Relaxed structures: amorphous SiO2/HfO2 with an oxide layer of 50% Ti and 50% W

Each slab has the added oxide between SiO2 below and HfO2 above. Learned potentials melted, quenched and relaxed it. DFT then relaxed only its middle, for up to 12 steps.

A slab (Hf24O116Si24Ti4W4), relaxed in r2SCAN:
172
Lattice="10.5 0 0 0 10.5 0 0 0 30" pbc="T T F"
O 0.84 8.941 5.289
O 9.098 7.178 5.531
O 5.346 7.885 5.608
O 3.725 9.862 5.552
O 6.382 10.398 5.742
O 8.989 4.465 5.793
O 1.665 0.791 5.855
O 8.192 1.866 5.948
O 2.261 3.598 6.02
O 4.191 5.452 5.984
O 6.791 5.821 6.008
Si 2.143 9.735 5.993
Si 9.937 8.491 6.068
Si 5.168 9.394 6.175
O 8.937 9.77 6.157
Si 8.383 5.905 6.278
Si 5.375 6.476 6.406
Si 7.77 0.373 6.456
Si 1.586 2.216 6.618
Si 9.028 3.075 6.645
O 0.037 2.566 6.824
Si 2.922 4.879 6.812
O 1.899 6.135 7.051
O 2.336 8.826 7.354
O 10.449 7.977 7.522
Si 1.474 7.513 7.83
O 5.347 9.317 7.804
O 8.534 5.994 7.903
O 2.355 1.893 8.004
O 5.153 6.781 8.003
O 7.542 0.557 8.052
O 8.458 3.424 8.143
O 3.437 4.273 8.243
Si 5.214 8.133 8.919
Si 8.52 4.809 9.013
Si 2.932 2.97 9.057
O 1.551 7.152 9.387
Si 7.692 0.72 9.707
O 4.071 2.145 9.784
O 9.924 4.769 9.784
O 3.912 8.386 9.824
O 7.27 4.967 9.951
O 6.417 7.874 9.989
O 1.798 3.499 10.069
O 8.434 9.846 10.151
O 6.254 1.031 10.478
O 8.611 1.891 10.454
Si 0.589 4.267 10.783
Si 1.089 7.139 10.934
Si 5.101 2.091 11
O 10.136 7.859 11.01
O 5.556 3.62 11.251
Si 6.784 4.612 11.438
Si 3.666 8.541 11.418
Si 9.082 9.035 11.41
O 1.056 5.623 11.507
Si 6.454 7.597 11.604
O 10.462 3.188 11.807
O 2.277 7.819 11.799
O 3.473 10.08 11.759
Si 8.969 2.586 11.886
O 6.499 6.042 12.095
O 5.022 8.081 12.187
O 7.789 8.344 12.152
O 7.92 3.79 12.258
O 9.926 10.056 12.322
O 4.332 1.803 12.398
Si 3.431 0.596 13
O 1.856 0.846 13.286
O 8.925 1.753 13.278
Ti 0.069 0.607 13.69
O 4.295 0.128 14.319
O 5.817 3.48 14.457
O 3.89 8.127 14.818
Hf 7.634 2.847 14.914
O 8.98 4.366 14.926
O 2.908 5.489 15.009
O 10.274 9.764 14.96
O 0.31 1.867 15.151
Hf 4.318 4.17 15.53
O 6.566 9.111 15.481
O 7.915 1.076 15.709
W 4.835 9.475 15.714
O 2.88 2.673 15.798
Ti 3.176 6.92 16.069
O 2.056 10.474 16.115
O 1.584 7.978 16.32
Si 0.732 9.425 16.341
Hf 8.388 9.816 16.373
W 1.487 1.805 16.521
O 7.824 6.572 16.453
W 8.79 5.153 16.569
O 4.778 5.812 16.638
O 10.45 5.861 16.742
O 7.399 3.747 16.761
O 4.991 0.269 17.014
O 9.908 8.532 17.069
O 4.966 3.189 17.217
O 4.37 8.304 17.159
O 0.019 0.289 17.28
O 0.622 3.139 17.425
O 2.759 6.539 18.158
Hf 0.604 7.148 18.174
O 7.772 9.992 18.187
O 2.13 1.382 18.43
O 9.065 4.511 18.439
Hf 5.093 6.837 18.482
O 7.084 2.009 18.636
W 5.92 3.567 18.64
O 6.648 5.354 18.706
O 1.45 8.993 18.778
Hf 5.831 0.193 18.878
O 6.094 8.563 19.035
Ti 0.41 0.096 19.181
Ti 0.157 3.668 19.223
O 0.885 5.338 19.202
O 4.431 4.638 19.347
O 10.105 1.801 19.426
O 9.256 7.143 19.415
O 4.89 2.141 19.566
Hf 7.963 8.69 20.011
O 4.126 10.302 19.95
Hf 3.032 1.669 20.147
Hf 2.713 5.489 20.094
O 9.589 9.942 20.139
Hf 8.233 5.418 20.159
O 4.11 7.154 20.218
Hf 2.852 8.75 20.246
Hf 8.309 1.941 20.282
O 1.914 3.465 20.497
O 7.026 0.185 20.644
O 6.96 3.609 20.568
O 1.685 0.133 20.712
O 9.482 3.758 20.697
O 1.6 7.159 20.729
O 7.071 6.992 20.765
O 2.857 1.835 22.327
O 8.106 1.847 22.319
O 2.859 5.341 22.326
O 8.109 5.333 22.319
O 2.855 8.838 22.326
O 8.104 8.834 22.318
O 0.332 1.84 22.513
O 5.58 1.84 22.513
O 0.335 5.341 22.518
O 5.582 5.338 22.511
O 0.329 8.84 22.513
O 5.578 8.84 22.514
Hf 1.449 0.089 22.809
Hf 6.695 0.089 22.802
Hf 1.452 3.589 22.809
Hf 6.703 3.589 22.804
Hf 1.451 7.09 22.811
Hf 6.698 7.089 22.801
Hf 4.117 1.837 23.909
Hf 9.364 1.839 23.903
Hf 4.119 5.337 23.907
Hf 9.364 5.337 23.905
Hf 4.114 8.837 23.91
Hf 9.362 8.837 23.902
O 0.012 0.089 24.331
O 2.823 0.088 24.281
O 5.265 0.089 24.334
O 8.072 0.09 24.267
O 0.017 3.587 24.333
O 2.828 3.591 24.279
O 5.27 3.588 24.332
O 8.075 3.591 24.28
O 0.014 7.09 24.334
O 2.825 7.09 24.282
O 5.268 7.088 24.33
O 8.073 7.086 24.271

A slab (Hf24O116Si24Ti4W4), relaxed in r2SCAN:
172
Lattice="10.5 0 0 0 10.5 0 0 0 30" pbc="T T F"
O 9.739 0.756 5.263
O 1.187 9.284 5.393
O 9.006 8.667 5.591
O 8.738 3.546 5.69
O 8.251 6.157 5.674
Si 10.173 9.781 5.849
O 2.245 6.961 6.05
O 3.973 8.956 5.992
O 6.047 0.08 6.108
Si 9.345 2.083 6.174
O 5.645 2.652 6.199
O 3.972 4.904 6.199
O 6.487 8.022 6.261
Si 2.411 8.58 6.264
Si 8.047 7.609 6.388
Si 8.325 4.835 6.611
O 3.032 2.526 6.717
Si 5.438 9.182 6.667
O 0.265 2.458 6.84
Si 4.377 3.445 6.831
Si 6.451 1.424 6.912
O 8.058 1.578 7.034
Si 2.793 5.747 6.978
O 1.712 4.614 7.45
Si 1.647 2.975 7.472
O 6.914 4.845 7.458
O 10.213 9.863 7.47
O 9.506 5.06 7.724
O 2.159 9.079 7.8
O 8.411 7.379 7.997
O 3.34 6.514 8.29
O 5.422 9.258 8.31
O 5.941 1.275 8.444
O 4.755 3.789 8.391
O 0.404 7.352 8.393
Si 0.667 8.96 8.414
Si 9.608 6.411 8.622
Si 6.05 4.673 8.839
O 1.731 2.239 8.901
Si 5.437 10.482 9.378
O 5.629 6.087 9.458
Si 4.052 6.324 9.724
O 6.94 3.855 9.944
O 0.745 9.671 9.879
O 0.819 4.396 10.185
O 9.544 6.202 10.22
Si 1.245 2.833 10.321
O 4.193 0.297 10.43
O 6.543 9.915 10.375
O 3.789 7.657 10.553
O 8.95 10.357 10.591
O 0.113 1.787 10.741
O 3.543 5.091 10.675
Si 10.475 0.17 10.91
Si 0.335 5.68 11.065
Si 6.612 3.103 11.335
Si 7.587 0.056 11.382
O 2.438 2.8 11.393
O 1.392 6.895 11.369
O 7.247 1.651 11.524
O 5.013 3.068 11.518
Si 3.617 3.84 11.708
Si 2.748 7.724 11.792
O 2.582 9.313 12.025
Si 3.837 10.372 12.006
O 10.387 5.061 12.465
O 0.268 10.445 12.478
O 7.14 3.986 12.623
O 5.074 9.438 12.579
O 7.619 9.772 12.79
O 3.608 1.008 13.122
O 3.486 7.069 13.094
O 3.421 4.291 13.267
Si 0.111 5.323 14.029
W 6.182 9.437 14.068
Ti 0.103 0.265 14.244
W 6.47 4.114 14.348
Ti 3.449 5.803 14.369
O 5.645 5.67 14.499
O 1.558 6.051 14.462
O 6.064 0.522 14.64
O 9.64 6.41 14.647
O 8.963 1.216 14.677
O 5.221 2.942 14.69
O 0.134 3.87 14.731
O 1.435 1.233 14.973
Hf 3.35 1.863 14.976
O 0.063 9.192 15.011
O 7.625 8.561 15.075
O 4.949 8.562 15.15
O 7.807 3.767 15.43
Hf 0.411 7.449 15.881
O 2.603 3.503 16.052
O 3.647 6.014 16.241
W 8.552 1.757 16.364
Ti 0.85 3.715 16.393
O 4.051 0.989 16.546
O 2.189 8.158 16.54
Hf 4.058 7.991 16.934
W 7.647 8.373 16.919
O 6.918 1.933 17.034
O 0.703 5.458 16.991
O 6.641 9.914 17.018
O 9.771 2.854 17.058
O 9.291 7.53 17.083
O 9.148 0.315 17.241
O 6.391 7.219 17.212
Hf 5.403 0.639 17.92
Hf 2.824 5.264 18.105
O 4.567 9.358 18.481
O 1.184 3.674 18.608
O 4.16 3.963 18.59
O 3.849 6.899 18.689
O 8.253 4.234 18.791
O 8.131 9.001 18.77
O 0.652 9.298 18.752
Hf 10.051 5.095 19.082
Ti 9.686 10.187 19.131
O 1.404 6.231 19.396
O 6.07 1.733 19.526
O 9.882 1.403 19.793
O 2.935 1.567 19.939
O 9.49 6.73 20.065
Hf 4.413 2.955 20.249
Hf 7.809 2.966 20.164
O 6.158 6.806 20.172
Hf 4.635 8.141 20.206
Hf 1.249 2.519 20.284
Hf 0.919 7.966 20.261
Hf 7.761 7.819 20.399
O 9.859 3.917 20.735
O 6.242 3.927 20.833
O 2.666 3.958 20.849
O 2.706 8.763 20.756
O 9.691 9.235 20.801
O 6.245 9.276 20.804
O 0.957 2.749 22.42
O 4.482 2.749 22.423
O 7.97 2.747 22.426
O 0.972 7.999 22.419
O 4.492 8.001 22.416
O 7.982 7.998 22.421
O 0.973 0.027 22.612
O 4.477 0.028 22.61
O 7.976 0.028 22.618
O 0.974 5.275 22.619
O 4.48 5.276 22.619
O 7.976 5.277 22.625
Hf 2.725 4.168 22.903
Hf 6.228 4.163 22.912
Hf 9.722 4.162 22.909
Hf 2.726 9.418 22.896
Hf 6.228 9.414 22.9
Hf 9.724 9.413 22.902
Hf 0.969 1.5 24.003
Hf 4.474 1.499 24.004
Hf 7.972 1.5 24.011
Hf 0.978 6.752 24.005
Hf 4.483 6.754 24.004
Hf 7.98 6.754 24.011
O 2.723 0.359 24.422
O 6.219 0.354 24.427
O 9.725 0.354 24.429
O 2.716 2.799 24.37
O 6.221 2.796 24.389
O 9.715 2.797 24.387
O 2.729 5.612 24.427
O 6.227 5.608 24.436
O 9.731 5.606 24.433
O 9.729 8.049 24.381
O 2.733 8.052 24.368
O 6.233 8.05 24.379

A slab (Hf24O116Si24Ti4W4), relaxed in r2SCAN:
172
Lattice="10.5 0 0 0 10.5 0 0 0 30" pbc="T T F"
O 8.508 2.124 5.402
O 8 7.351 5.412
O 0.157 7.94 5.369
O 2.84 7.321 5.452
O 0.565 1.267 5.556
O 5.884 2.443 5.641
O 5.411 6.386 5.617
O 2.162 9.77 5.566
O 3.276 1.653 5.772
O 7.429 4.682 5.77
O 9.048 9.944 5.767
Si 1.643 8.293 5.949
Si 9.534 1 6.034
Si 9.2 8.319 6.018
Si 7.337 3.072 6.075
Si 6.974 6.236 6.088
Si 1.981 0.748 6.181
Si 3.934 6.487 6.311
O 3.195 5.057 6.536
Si 4.66 1.943 6.591
O 4.979 0.571 7.407
O 1.437 8.235 7.546
O 9.583 1.3 7.638
O 9.196 7.953 7.621
O 7.467 2.858 7.683
O 4.41 3.12 7.68
O 7.012 6.582 7.689
O 1.915 0.639 7.827
Si 3.121 4.091 7.824
O 4.149 7.168 7.753
O 1.792 3.168 7.956
O 7.395 0.229 8.253
Si 8.22 1.629 8.441
Si 8.152 7.243 8.65
Si 5.835 0.018 8.66
Si 1.863 1.843 8.918
Si 1.481 8.08 9.146
O 5.448 9.005 9.088
O 3.436 4.777 9.243
Si 4.406 7.749 9.232
O 8.689 5.839 9.297
O 6.314 4.708 9.431
O 0.98 6.582 9.604
O 2.993 8.37 9.661
O 5.673 1.125 9.894
O 7.968 8.203 9.945
O 2.986 1.394 9.994
O 8.504 1.795 9.981
O 0.666 2.338 9.954
Si 4.83 4.898 10.07
O 0.678 9.112 10.142
Si 7.592 5.179 10.294
O 4.785 6.554 10.281
O 4.885 3.589 11.07
O 8.326 4.077 11.137
Si 5.483 2.039 11.242
Si 0.615 6.28 11.179
Si 8.368 2.511 11.403
O 7.142 6.273 11.424
Si 8.175 7.518 11.435
Si 0.657 2.993 11.456
O 0.768 4.665 11.488
Si 2.882 1.125 11.621
O 9.645 6.835 11.6
Si 1.214 9.031 11.709
O 2.401 10.108 11.931
O 6.937 2.064 12.022
O 1.538 7.421 11.991
O 4.391 1.285 12.17
O 1.904 2.285 12.216
O 9.79 2.407 12.18
O 7.931 8.562 12.637
O 0.042 9.548 12.715
Ti 9.24 9.04 13.816
O 3.827 3.721 14.072
O 9.834 7.579 14.592
O 5.282 8.167 14.871
O 8.803 10.358 15.153
O 1.754 2.573 15.366
O 1.742 8.401 15.392
W 2.905 3.818 15.501
O 1.961 5.451 15.495
Ti 0.523 6.637 15.691
O 4.871 5.535 15.942
O 9.774 5.359 16.11
W 5.151 7.288 16.313
O 2.964 10.432 16.764
W 8.749 0.195 16.951
O 4.026 3.292 17.011
W 1.788 9.215 16.962
O 7.237 4.258 17.139
O 0.177 10.167 17.077
O 7.697 1.637 17.171
O 6.746 7.218 17.155
O 0.544 7.412 17.34
O 3.674 7.83 17.286
Ti 9.139 4.331 17.413
Ti 5.496 4.426 17.435
O 10.373 3.005 17.464
O 7.696 9.471 17.509
O 5.121 5.782 18.723
O 9.201 5.812 18.785
O 9.172 0.725 18.93
O 1.989 8.746 18.979
O 5.463 0.837 19.055
O 2.004 0.937 19.072
O 5.579 3.319 19.07
O 2.088 3.4 19.18
O 2.05 6.161 19.191
Hf 7.321 7.446 19.174
Hf 7.235 1.952 19.3
Hf 0.35 2.172 19.276
O 8.819 3.299 19.259
O 5.517 8.422 19.258
O 9.083 8.4 19.277
Hf 3.728 2.026 19.364
Hf 0.283 7.216 19.376
Hf 3.712 7.311 19.431
O 7.204 5.886 20.488
Hf 2.024 4.739 20.646
Hf 5.494 4.684 20.637
Hf 8.965 4.705 20.647
Hf 9.089 9.928 20.639
Hf 5.522 9.952 20.603
Hf 1.976 10.054 20.638
O 7.336 0.58 20.753
O 0.241 0.632 20.866
O 3.755 0.622 20.858
O 0.193 5.834 20.878
O 3.843 5.877 20.929
O 0.247 3.34 21.013
O 3.833 3.301 21.032
O 0.367 8.571 21.049
O 3.674 8.597 21.041
O 7.277 8.591 21.041
O 7.167 3.332 21.098
O 2.014 4.474 22.739
O 5.511 4.48 22.737
O 9.013 4.474 22.734
O 2.015 9.722 22.738
O 5.512 9.729 22.735
O 9.009 9.725 22.735
O 2.012 1.945 22.931
O 9.013 1.948 22.931
O 5.511 1.952 22.929
O 2.012 7.195 22.932
O 5.512 7.202 22.935
O 9.012 7.197 22.926
Hf 0.263 3.062 23.22
Hf 3.761 3.065 23.22
Hf 7.263 3.066 23.218
Hf 0.263 8.311 23.217
Hf 3.761 8.314 23.222
Hf 7.263 8.316 23.218
Hf 2.011 0.475 24.322
Hf 5.511 0.479 24.319
Hf 9.011 0.476 24.32
Hf 2.011 5.725 24.324
Hf 5.511 5.729 24.323
Hf 9.011 5.728 24.318
O 0.262 1.623 24.75
O 3.761 1.625 24.746
O 7.261 1.626 24.744
O 0.262 4.432 24.692
O 3.763 4.433 24.695
O 7.262 4.434 24.692
O 0.259 6.874 24.746
O 7.265 6.876 24.745
O 0.26 9.681 24.689
O 3.763 9.683 24.695
O 7.262 9.684 24.693
O 3.76 6.874 24.75

A slab (Hf24O116Si24Ti4W4), relaxed in r2SCAN:
172
Lattice="10.5 0 0 0 10.5 0 0 0 30" pbc="T T F"
O 2.934 7.616 5.115
O 2.021 5.082 5.269
O 2.283 10.496 5.483
O 10.009 3.853 5.634
O 4.697 5.555 5.673
Si 3.159 6.142 5.799
O 1.854 2.555 5.889
O 7.084 4.106 5.89
Si 2.674 8.983 5.997
Si 1.091 3.98 6.067
O 6.705 0.15 6.248
O 9.384 10.019 6.444
Si 2.622 1.268 6.467
O 4.266 1.364 6.455
Si 8.585 3.684 6.48
Si 6.032 5.204 6.563
O 4.204 9.258 6.574
O 8.49 2.088 6.824
O 6.965 6.523 6.817
O 1.292 8.655 6.829
Si 5.177 0.056 6.854
Si 8.154 0.487 6.975
O 9.471 7.399 7.047
Si 10.236 8.835 7.24
O 2.877 6.383 7.386
O 1.141 4.42 7.633
O 8.774 4.814 7.661
Si 8.352 6.4 7.679
O 2.164 1.002 8.027
O 5.543 4.683 8.037
Si 2.068 5.465 8.45
O 5.476 10.496 8.417
O 8.065 0.122 8.553
O 10.206 9.215 8.82
O 8.26 6.783 9.22
O 3.227 4.714 9.309
O 1.16 6.37 9.388
Si 4.838 4.739 9.479
Si 2.171 1.211 9.623
Si 9.044 10.004 9.707
Si 4.841 0.177 9.896
O 3.734 1.357 9.952
O 1.431 2.58 10.068
O 5.302 3.443 10.295
O 5.287 6.09 10.27
O 1.672 10.323 10.346
O 4.087 9.317 10.394
O 9.387 0.742 10.737
Si 8.638 7.221 10.718
O 8.455 8.854 10.716
O 5.941 0.82 10.905
Si 1.119 6.473 11.002
O 7.625 2.752 11.082
Si 2.65 9.297 11.198
Si 6.055 2.409 11.263
O 10.091 6.865 11.33
O 2.08 7.761 11.39
Si 1.174 3.31 11.523
O 1.474 4.955 11.579
O 7.61 6.368 11.618
Si 8.943 2.033 11.655
O 10.074 3.171 11.738
Si 5.991 6.413 11.688
O 5.717 7.914 12.207
O 1.945 2.368 12.592
O 2.858 10.067 12.615
O 5.526 2.699 12.782
O 5.423 5.347 12.758
O 8.594 1.585 13.2
O 0.389 0.239 13.64
O 7.193 9.739 13.568
Ti 2.027 0.801 13.67
Si 5.746 4.062 13.663
Si 6.237 8.441 13.655
Ti 9.006 10.2 13.921
O 7.257 4.062 14.189
O 7.134 7.283 14.416
O 4.816 8.514 14.443
O 9.402 8.508 14.448
O 4.674 4.113 14.92
O 2.599 2.357 15.047
Hf 8.108 2.531 15.088
O 2.779 10.142 15.305
O 8.887 0.504 15.529
W 8.526 7.333 15.694
O 10.09 6.429 15.934
O 2.654 7.404 16.003
W 3.807 8.865 15.978
O 6.466 2.124 16.056
W 3.377 3.502 16.112
O 9.422 3.444 16.197
O 5.398 9.956 16.408
O 1.885 4.481 16.617
O 7.52 6.059 16.662
O 5.337 7.278 16.906
O 8.359 8.607 16.887
O 0.495 1.377 17.227
Ti 6.116 0.806 17.28
Hf 1.081 6.949 17.268
Hf 9.767 10.288 17.335
O 3.639 2.375 17.434
O 0.51 8.758 17.419
Hf 0.356 3.252 17.497
O 4.459 4.866 17.599
O 3.533 9.023 17.804
W 6.024 5.975 17.873
O 7.886 0.712 17.958
O 7.03 4.363 18.435
O 5.221 1.032 18.805
O 10.328 5.949 18.811
O 2.227 6.83 19.026
O 1.879 3.371 19.144
O 9.628 3.267 19.197
O 9.832 0.146 19.332
O 7.278 6.747 19.291
O 4.883 6.494 19.449
Hf 3.488 5.048 19.525
Hf 3.554 1.724 19.645
Hf 8.489 5.114 19.593
Ti 3.314 8.742 19.607
Hf 8.441 1.555 19.702
O 2.344 10.27 19.806
O 4.497 3.509 20.194
O 4.936 9.146 20.332
Hf 0.87 6.725 20.736
O 0.096 8.469 20.699
Hf 0.666 3.367 20.872
Hf 6.059 7.467 20.961
Hf 0.488 10.362 21.005
O 7.27 0.981 21.05
O 1.892 1.72 21.14
O 2.154 4.984 21.079
O 7.483 4.281 21.212
O 2.737 7.911 21.226
O 9.826 1.711 21.335
O 9.953 5.109 21.255
O 4.439 1.328 21.393
O 7.312 8.893 21.396
Hf 5.665 3.537 22.14
O 4.745 5.543 22.081
Hf 5.781 10.357 22.057
O 7.189 6.683 22.486
O 5.152 8.269 22.719
O 1.624 10.077 22.718
O 1.26 3.433 22.843
O 9.635 10.052 22.841
O 1.478 6.693 22.857
Hf 2.836 1.441 22.98
Hf 8.442 1.298 23.132
O 6.547 2.084 23.111
O 3.884 3.259 23.132
Hf 8.475 5.121 23.097
O 9.521 6.911 23.095
Hf 2.779 5.054 23.157
Hf 3.067 8.478 23.166
O 9.13 3.217 23.336
O 4.063 10.402 23.404
Hf 8.137 8.421 23.502
O 7.135 10.214 23.5
O 6.566 4.633 23.877
Hf 5.692 6.497 23.956
O 3.697 6.644 24.218
Hf 0.443 10.151 24.43
Hf 0.267 3.266 24.537
O 1.655 1.482 24.642
Hf 0.381 6.804 24.556
O 9.651 1.301 24.824
O 1.736 8.529 24.796
O 1.647 4.908 24.865
O 9.671 5.091 24.877
O 6.968 7.624 24.907
O 9.709 8.561 24.981

A slab (Hf24O116Si24Ti4W4), relaxed in r2SCAN:
172
Lattice="10.5 0 0 0 10.5 0 0 0 30" pbc="T T F"
O 0.076 7.246 5.309
O 2.615 6.814 5.485
O 7.717 6.801 5.839
O 3.907 4.44 5.89
O 5.443 2.107 5.976
O 6.523 4.466 6.027
O 1.752 9.341 5.951
O 3.986 0.092 6.136
O 5.176 6.732 6.128
Si 1.427 7.761 6.061
Si 9.23 7.217 6.239
Si 3.738 6.014 6.318
O 6.92 10.473 6.322
O 9.103 8.836 6.424
Si 5.208 3.607 6.453
Si 6.545 5.991 6.595
Si 5.449 0.635 6.655
Si 2.524 10.424 6.883
O 1.488 1.186 7.109
Si 8.323 10.082 7.092
O 9.348 0.839 7.294
O 10.342 3.313 7.323
O 9.539 5.99 7.283
O 1.266 7.563 7.678
Si 0.108 1.765 7.803
O 3.376 6.123 7.903
O 5.057 3.62 8.069
Si 10.142 4.735 8.103
O 6.45 5.825 8.245
O 5.37 0.556 8.275
O 2.964 9.984 8.402
O 7.96 9.428 8.519
O 1.083 5.178 8.714
Si 2.001 6.512 8.674
Si 5.653 4.68 9.133
Si 4.172 0.146 9.28
O 0.1 1.74 9.414
O 9.153 4.699 9.4
O 8.997 7.347 9.91
Si 8.706 8.944 9.875
O 10.16 9.699 9.971
O 4.605 5.513 10.086
O 2.43 7.051 10.113
O 3.563 1.356 10.153
O 6.536 3.842 10.179
O 4.875 9.642 10.392
Si 9.104 5.857 10.548
Si 10.495 0.661 10.624
Si 3.657 6.429 10.999
O 7.786 9.402 11.143
O 10.467 5.642 11.413
O 1.34 0.795 11.454
O 7.855 5.62 11.54
Si 2.889 1.133 11.63
O 9.344 0.882 11.733
Si 6.878 4.338 11.693
O 4.281 7.629 11.834
Si 4.58 9.22 11.966
O 2.86 5.478 12.096
O 3.196 2.472 12.447
Si 8.385 10.247 12.406
O 3.434 10.294 12.367
O 7.622 3.132 12.457
O 5.531 4.721 12.489
W 1.167 5.619 12.851
O 0.613 7.495 12.985
O 0.904 3.922 13.222
O 7.374 0.628 13.293
Ti 4.338 3.592 13.329
O 5.542 9.263 13.277
O 9.078 9.146 13.351
Si 7.139 2.171 13.671
O 5.575 2.413 13.988
Si 10.343 8.432 14.053
O 0.796 9.752 14.415
O 3.403 4.338 14.598
O 1.433 5.861 14.65
Si 5.494 9.154 14.921
O 8.035 2.587 14.964
Ti 1.737 3.806 15.31
O 0.679 2.032 15.424
O 10.182 4.363 15.402
O 7.32 5.337 15.383
O 9.999 7.601 15.391
O 4.228 8.294 15.435
O 6.861 8.505 15.46
O 5.223 0.148 15.659
W 0.649 0.32 15.901
O 3.111 2.281 15.896
W 8.488 4.116 15.927
Ti 0.547 6.337 16.47
W 4.475 1.502 16.695
O 1.964 7.371 16.721
O 9.64 10.394 16.671
O 1.775 4.686 16.841
Hf 7.417 7.127 16.789
O 2.095 10.397 16.821
O 5.641 2.739 16.887
O 9.143 5.865 17.027
Ti 3.778 7.548 17.072
O 5.516 6.568 17.166
O 8.233 3.562 17.592
O 7.934 8.397 18.231
O 3.739 8.817 18.345
O 3.899 1.077 18.393
O 7.635 0.796 18.62
O 0.468 6.219 18.599
O 0.449 0.926 18.725
O 3.797 3.756 18.702
O 3.627 6.278 18.668
O 0.477 8.919 18.69
O 0.376 3.704 18.773
Hf 5.398 5.066 18.819
O 7.339 5.897 18.809
Hf 9.18 10.094 18.887
Hf 9.236 4.908 19
Hf 2.11 10.094 18.984
Hf 2.083 4.777 19.098
O 5.94 3.36 19.811
Hf 7.34 1.937 20.177
Hf 0.314 2.266 20.216
Hf 3.994 2.255 20.205
Hf 7.443 7.545 20.162
Hf 0.438 7.555 20.213
O 8.933 3.321 20.25
Hf 3.98 7.625 20.253
O 5.74 8.511 20.256
O 9.116 8.675 20.44
O 2.142 3.323 20.519
O 2.222 8.667 20.465
O 2.326 0.839 20.579
O 5.409 5.985 20.593
O 9.242 6.125 20.628
O 9.218 0.805 20.672
O 5.565 0.999 20.733
O 2.055 6.091 20.685
O 0.4 2.006 22.331
O 3.891 2.006 22.331
O 7.397 2.001 22.329
O 7.397 7.248 22.31
O 0.403 7.253 22.312
O 3.886 7.254 22.314
O 0.398 4.724 22.524
O 3.898 4.725 22.524
O 7.398 4.719 22.515
O 0.401 9.978 22.514
O 3.897 9.978 22.514
O 7.398 9.974 22.508
Hf 2.148 0.597 22.812
Hf 5.649 0.592 22.806
Hf 9.15 0.591 22.807
Hf 2.148 5.841 22.803
Hf 5.649 5.836 22.798
Hf 9.148 5.835 22.798
Hf 0.398 3.254 23.919
Hf 3.898 3.255 23.918
Hf 7.398 3.252 23.915
Hf 0.4 8.501 23.899
Hf 3.897 8.503 23.899
Hf 7.399 8.5 23.894
O 2.147 1.959 24.294
O 5.649 1.956 24.284
O 9.148 1.954 24.287
O 2.148 4.404 24.337
O 5.651 4.401 24.337
O 9.145 4.399 24.336
O 2.147 7.209 24.277
O 5.646 7.207 24.265
O 9.149 7.204 24.266
O 5.65 9.647 24.326
O 9.147 9.645 24.324
O 2.148 9.651 24.331
